Relaxed structures from a DFT study of Ti on Hf's site next to interstitial N in HfO2 (P21/c); at a 3-fold site of O

They can include metastable forms, forms that only their symmetry keeps from distorting, and reference structures, such as a clean host or a free molecule. Many lattices were held, and may come from another functional. Learned potentials proposed many of the starting structures, and made any amorphous part.

A supercell with the defect (31 Hf, 1 N, 64 O and 1 Ti atoms, charge -1), relaxed in r2SCAN:
97
Lattice="1.7293 0 -10.4475 9.3624 0 5.2101 -5.1136 -10.3633 0.0068" pbc="T T T"
O -1.319 -8.636 -9.642
Hf 0.395 -2.334 -9.311
Hf -2.507 -10.143 -8.924
O 4.334 -0.865 -8.657
O -0.773 -6.053 -8.645
O 1.018 -9.004 -7.953
O 1.055 -3.85 -7.932
O 1.546 -6.51 -7.729
O 1.541 -1.321 -7.704
O -1.755 -9.488 -7.037
O 3.374 -4.298 -7.04
Hf 5.096 -5.375 -6.763
Hf 5.073 -0.217 -6.751
Hf -0.026 -5.401 -6.745
Hf 2.198 -7.996 -6.324
Hf 2.158 -2.81 -6.289
Hf 7.378 -2.745 -6.324
O -1.214 -6.903 -6.031
O 3.915 -6.897 -6.041
O 3.886 -1.712 -6.038
O 8.844 -1.45 -5.721
O 5.769 -3.896 -5.376
O 0.627 -9.105 -5.347
O 5.74 -9.126 -5.341
O 0.617 -3.947 -5.336
O 1.109 -6.452 -5.118
O 6.219 -6.434 -5.13
O 1.084 -1.302 -5.085
O 6.187 -1.246 -5.113
O -2.18 -8.659 -4.421
O 2.952 -8.673 -4.434
O 2.953 -3.483 -4.436
O 8.078 -3.486 -4.45
Hf 4.654 -2.371 -4.158
Hf -0.467 -7.57 -4.145
Hf 4.66 -7.562 -4.146
Hf -3.399 -10.185 -3.68
Hf 1.772 -10.161 -3.692
Hf 1.739 -4.951 -3.714
Hf 6.876 -4.958 -3.737
O -1.639 -6.066 -3.411
O 3.471 -6.07 -3.425
O 3.484 -0.865 -3.434
O 8.538 -0.921 -3.275
O 5.304 -3.857 -2.756
O 0.213 -3.838 -2.757
O 0.206 -9.036 -2.736
O 5.286 -9.037 -2.719
O 0.678 -6.519 -2.508
O 5.794 -6.525 -2.516
O 5.788 -1.345 -2.511
O 0.793 -1.272 -2.442
O 7.618 -4.321 -1.862
O -2.588 -9.471 -1.808
O 2.493 -9.499 -1.775
O 2.51 -4.312 -1.818
Hf -0.88 -5.381 -1.537
Hf 4.222 -5.402 -1.548
Hf 9.324 -0.251 -1.469
Hf 4.216 -0.226 -1.55
Hf 1.328 -7.98 -1.1
Hf 6.428 -8 -1.089
Hf 1.31 -2.796 -1.12
Hf 6.45 -2.827 -1.12
O -2.07 -6.886 -0.808
O 3.05 -6.903 -0.814
O 8.187 -1.802 -0.814
O 3.058 -1.731 -0.821
O -0.255 -9.095 -0.126
O 4.86 -9.111 -0.093
O -0.263 -3.904 -0.122
O 4.889 -3.924 -0.131
O 0.25 -6.422 0.104
O 5.357 -6.438 0.103
O 0.236 -1.289 0.123
O 5.359 -1.257 0.096
O 7.268 -3.557 0.692
O 2.062 -8.629 0.798
O 2.073 -3.461 0.79
Ti 8.809 -2.432 1.026
Hf -1.334 -7.533 1.077
Hf 3.793 -7.546 1.09
Hf 3.786 -2.369 1.071
Hf 0.831 -10.101 1.483
Hf 6.017 -4.96 1.51
Hf 0.89 -4.943 1.52
N 7.818 -0.828 1.615
O 2.614 -6.038 1.796
O 4.441 -8.995 2.511
O 4.457 -3.828 2.467
O 7.68 -1.956 2.529
O 4.933 -6.496 2.711
O 4.916 -1.295 2.711
O 1.633 -9.482 3.355
O 6.76 -4.304 3.405
Hf 8.46 -0.263 3.651
Hf 5.571 -7.995 4.121

A supercell with the defect (31 Hf, 1 N, 64 O and 1 Ti atoms, charge -1), relaxed in HSE06:
97
Lattice="1.7293 0 -10.4475 9.3624 0 5.2101 -5.1136 -10.3633 0.0068" pbc="T T T"
O -1.309 -8.653 -9.66
Hf -2.502 -10.142 -8.923
O -0.784 -6.069 -8.63
O 4.326 -0.881 -8.639
O 1.029 -9.006 -7.961
O 1.065 -3.851 -7.941
O 1.535 -6.508 -7.721
O 1.527 -1.319 -7.693
O -1.744 -9.474 -7.053
O 3.383 -4.283 -7.057
Hf 5.09 -5.376 -6.763
Hf 5.07 -0.218 -6.751
Hf -0.029 -5.403 -6.745
Hf 2.201 -7.997 -6.323
Hf 2.162 -2.811 -6.289
Hf 7.378 -2.752 -6.324
O -1.224 -6.889 -6.015
O 3.905 -6.884 -6.025
O 3.876 -1.696 -6.02
O 8.843 -1.454 -5.721
O 0.637 -9.105 -5.355
O 5.778 -3.896 -5.383
O 5.752 -9.126 -5.349
O 0.629 -3.949 -5.348
O 1.097 -6.454 -5.11
O 6.208 -6.436 -5.121
O 1.067 -1.308 -5.072
O 6.178 -1.248 -5.106
O 2.963 -3.497 -4.454
O 8.087 -3.499 -4.465
O -2.17 -8.674 -4.439
O 2.96 -8.684 -4.449
Hf 4.649 -2.369 -4.158
Hf -0.473 -7.57 -4.146
Hf 4.655 -7.56 -4.145
Hf 9.751 -2.333 -4.101
Hf -3.397 -10.187 -3.677
Hf 1.777 -10.159 -3.693
Hf 6.88 -4.957 -3.737
Hf 1.74 -4.948 -3.715
O -1.647 -6.077 -3.398
O 3.462 -6.082 -3.41
O 3.475 -0.88 -3.418
O 8.531 -0.932 -3.266
O 5.315 -3.857 -2.764
O 0.224 -3.832 -2.768
O 0.217 -9.036 -2.744
O 5.299 -9.036 -2.728
O 0.667 -6.515 -2.5
O 5.782 -6.522 -2.507
O 5.778 -1.343 -2.504
O 0.793 -1.254 -2.42
O 7.629 -4.305 -1.877
O -2.575 -9.452 -1.826
O 2.503 -9.483 -1.794
O 2.52 -4.294 -1.837
Hf -0.885 -5.382 -1.536
Hf 4.216 -5.402 -1.549
Hf 9.318 -0.252 -1.468
Hf 4.212 -0.226 -1.55
Hf 1.332 -7.98 -1.101
Hf 6.433 -8.002 -1.089
Hf 1.314 -2.793 -1.121
Hf 6.453 -2.828 -1.12
O -2.079 -6.872 -0.792
O 3.039 -6.886 -0.798
O 8.173 -1.785 -0.795
O 3.05 -1.715 -0.803
O -0.242 -9.093 -0.133
O 4.871 -9.113 -0.102
O -0.25 -3.906 -0.132
O 4.9 -3.924 -0.139
O 0.238 -6.424 0.113
O 5.346 -6.441 0.111
O 0.225 -1.292 0.137
O 5.347 -1.255 0.104
O 7.271 -3.561 0.685
O 2.072 -8.644 0.78
O 2.084 -3.476 0.772
Ti 8.796 -2.428 1.024
Hf -1.339 -7.532 1.077
Hf 3.789 -7.545 1.09
Hf 3.782 -2.368 1.071
Hf 0.837 -10.098 1.482
Hf 6.02 -4.961 1.51
Hf 0.896 -4.942 1.518
N 7.814 -0.844 1.637
O 2.604 -6.054 1.812
O 4.452 -8.994 2.504
O 4.465 -3.83 2.458
O 7.694 -1.961 2.527
O 4.921 -6.494 2.718
O 4.911 -1.296 2.718
O 1.641 -9.471 3.343
O 6.761 -4.301 3.393
Hf 8.458 -0.264 3.655
Hf 5.576 -7.996 4.12

A supercell with the defect (31 Hf, 1 N, 64 O and 1 Ti atoms, charge -1), relaxed in PBEsol:
97
Lattice="1.7293 0 -10.4475 9.3624 0 5.2101 -5.1136 -10.3633 0.0068" pbc="T T T"
O -1.318 -8.635 -9.642
Hf 0.397 -2.328 -9.314
Hf -2.508 -10.138 -8.924
O 4.333 -0.865 -8.656
O -0.775 -6.051 -8.644
O 1.017 -9.003 -7.95
O 1.055 -3.848 -7.929
O 1.545 -6.51 -7.731
O 1.541 -1.321 -7.707
O -1.752 -9.489 -7.038
O 3.376 -4.298 -7.041
Hf 5.098 -5.379 -6.763
Hf 5.076 -0.222 -6.751
Hf -0.023 -5.405 -6.744
Hf 2.196 -7.999 -6.324
Hf 2.156 -2.815 -6.291
Hf 7.376 -2.751 -6.325
O -1.215 -6.904 -6.03
O 3.913 -6.896 -6.039
O 3.883 -1.712 -6.037
O 8.838 -1.446 -5.721
O 5.77 -3.896 -5.374
O 0.628 -9.106 -5.345
O 5.741 -9.126 -5.339
O 0.617 -3.945 -5.333
O 1.109 -6.45 -5.12
O 6.219 -6.432 -5.131
O 1.083 -1.301 -5.087
O 6.186 -1.245 -5.116
O 8.082 -3.485 -4.451
O -2.178 -8.658 -4.421
O 2.954 -8.671 -4.436
O 2.955 -3.483 -4.437
Hf 4.655 -2.366 -4.157
Hf -0.465 -7.565 -4.145
Hf 4.663 -7.556 -4.145
Hf -3.402 -10.18 -3.683
Hf 1.77 -10.156 -3.693
Hf 6.873 -4.951 -3.737
Hf 1.738 -4.948 -3.714
O -1.64 -6.065 -3.411
O 3.47 -6.069 -3.423
O 3.482 -0.863 -3.435
O 8.536 -0.922 -3.274
O 5.305 -3.855 -2.753
O 0.212 -3.841 -2.754
O 0.206 -9.035 -2.735
O 5.288 -9.035 -2.718
O 0.678 -6.522 -2.511
O 5.795 -6.524 -2.517
O 0.789 -1.279 -2.456
O 5.788 -1.346 -2.514
O 7.621 -4.319 -1.861
O -2.591 -9.474 -1.809
O 2.497 -9.496 -1.781
O 2.512 -4.312 -1.819
Hf -0.877 -5.387 -1.536
Hf 4.225 -5.405 -1.547
Hf 9.327 -0.254 -1.47
Hf 4.217 -0.231 -1.55
Hf 1.326 -7.986 -1.101
Hf 6.427 -8.004 -1.09
Hf 1.305 -2.801 -1.122
Hf 6.452 -2.828 -1.116
O -2.071 -6.888 -0.808
O 3.047 -6.901 -0.811
O 8.185 -1.795 -0.807
O 3.054 -1.732 -0.822
O -0.256 -9.093 -0.127
O 4.862 -9.111 -0.092
O -0.263 -3.906 -0.119
O 4.892 -3.923 -0.128
O 0.25 -6.421 0.103
O 5.357 -6.436 0.101
O 0.236 -1.287 0.117
O 5.355 -1.253 0.091
O 7.272 -3.551 0.698
O 2.068 -8.637 0.794
O 2.075 -3.46 0.788
Ti 8.821 -2.426 1.032
Hf -1.332 -7.527 1.078
Hf 3.796 -7.541 1.09
Hf 3.788 -2.364 1.07
Hf 0.827 -10.094 1.483
Hf 6.017 -4.953 1.509
Hf 0.888 -4.938 1.519
N 7.795 -0.853 1.627
O 2.611 -6.04 1.797
O 4.437 -8.999 2.512
O 4.458 -3.827 2.469
O 7.687 -1.965 2.544
O 4.932 -6.499 2.709
O 4.918 -1.297 2.707
O 1.636 -9.48 3.354
O 6.76 -4.309 3.406
Hf 8.462 -0.265 3.651
Hf 5.569 -8 4.121

A supercell with the defect (31 Hf, 1 N, 64 O and 1 Ti atoms, charge -1), relaxed in RPBE:
97
Lattice="1.7293 0 -10.4475 9.3624 0 5.2101 -5.1136 -10.3633 0.0068" pbc="T T T"
O -1.342 -8.602 -9.608
Hf 0.401 -2.332 -9.313
Hf -2.512 -10.142 -8.925
O -0.751 -6.023 -8.675
O 4.353 -0.83 -8.693
O 1.003 -9 -7.941
O 1.04 -3.848 -7.921
O 1.562 -6.514 -7.739
O 1.559 -1.324 -7.715
O -1.778 -9.519 -7.006
O 3.353 -4.331 -7.007
Hf 5.1 -5.375 -6.764
Hf 5.073 -0.216 -6.752
Hf -0.022 -5.401 -6.745
Hf 2.195 -7.998 -6.324
Hf 2.155 -2.811 -6.29
Hf 7.368 -2.743 -6.317
O -1.194 -6.934 -6.06
O 3.935 -6.926 -6.072
O 3.906 -1.745 -6.071
O 8.847 -1.454 -5.728
O 5.753 -3.899 -5.365
O 0.613 -9.109 -5.336
O 5.724 -9.129 -5.333
O 0.603 -3.945 -5.323
O 1.125 -6.447 -5.128
O 6.233 -6.43 -5.14
O 1.103 -1.296 -5.095
O 6.197 -1.242 -5.119
O -2.2 -8.629 -4.389
O 2.935 -8.649 -4.406
O 2.934 -3.453 -4.402
O 8.061 -3.462 -4.42
Hf 4.656 -2.371 -4.156
Hf -0.464 -7.569 -4.145
Hf 4.664 -7.564 -4.148
Hf -3.4 -10.182 -3.682
Hf 1.765 -10.16 -3.687
Hf 1.737 -4.954 -3.712
Hf 6.871 -4.959 -3.735
O 3.492 -6.04 -3.455
O 3.503 -0.831 -3.466
O -1.624 -6.043 -3.434
O 8.552 -0.896 -3.293
O 0.189 -9.031 -2.724
O 5.265 -9.035 -2.709
O 5.288 -3.854 -2.744
O 0.199 -3.838 -2.749
O 0.694 -6.524 -2.519
O 5.811 -6.53 -2.526
O 0.796 -1.299 -2.473
O 5.801 -1.35 -2.519
O -2.612 -9.506 -1.773
O 7.598 -4.355 -1.837
O 2.487 -4.349 -1.781
O 2.467 -9.533 -1.737
Hf -0.875 -5.38 -1.539
Hf 4.228 -5.402 -1.547
Hf 4.221 -0.229 -1.548
Hf 9.327 -0.249 -1.468
Hf 1.324 -7.98 -1.097
Hf 6.424 -7.999 -1.088
Hf 1.307 -2.801 -1.119
Hf 6.452 -2.828 -1.115
O 3.079 -1.766 -0.854
O -2.052 -6.912 -0.837
O 3.073 -6.938 -0.846
O 8.215 -1.834 -0.843
O -0.271 -9.1 -0.116
O 4.846 -9.112 -0.083
O -0.281 -3.903 -0.112
O 4.875 -3.925 -0.118
O 0.265 -6.415 0.094
O 5.372 -6.431 0.094
O 0.253 -1.282 0.105
O 5.377 -1.259 0.089
O 7.271 -3.551 0.702
O 2.041 -8.595 0.83
O 2.051 -3.428 0.824
Ti 8.833 -2.428 1.025
Hf -1.329 -7.533 1.078
Hf 3.797 -7.544 1.09
Hf 3.788 -2.368 1.073
Hf 0.832 -10.104 1.484
Hf 6.016 -4.953 1.51
Hf 0.885 -4.943 1.521
N 7.836 -0.805 1.579
O 2.635 -6.004 1.763
O 4.426 -8.994 2.521
O 4.445 -3.822 2.48
O 7.662 -1.933 2.506
O 4.949 -6.5 2.703
O 4.92 -1.298 2.704
O 1.623 -9.503 3.373
O 6.75 -4.314 3.429
Hf 8.466 -0.263 3.641
Hf 5.567 -7.994 4.124
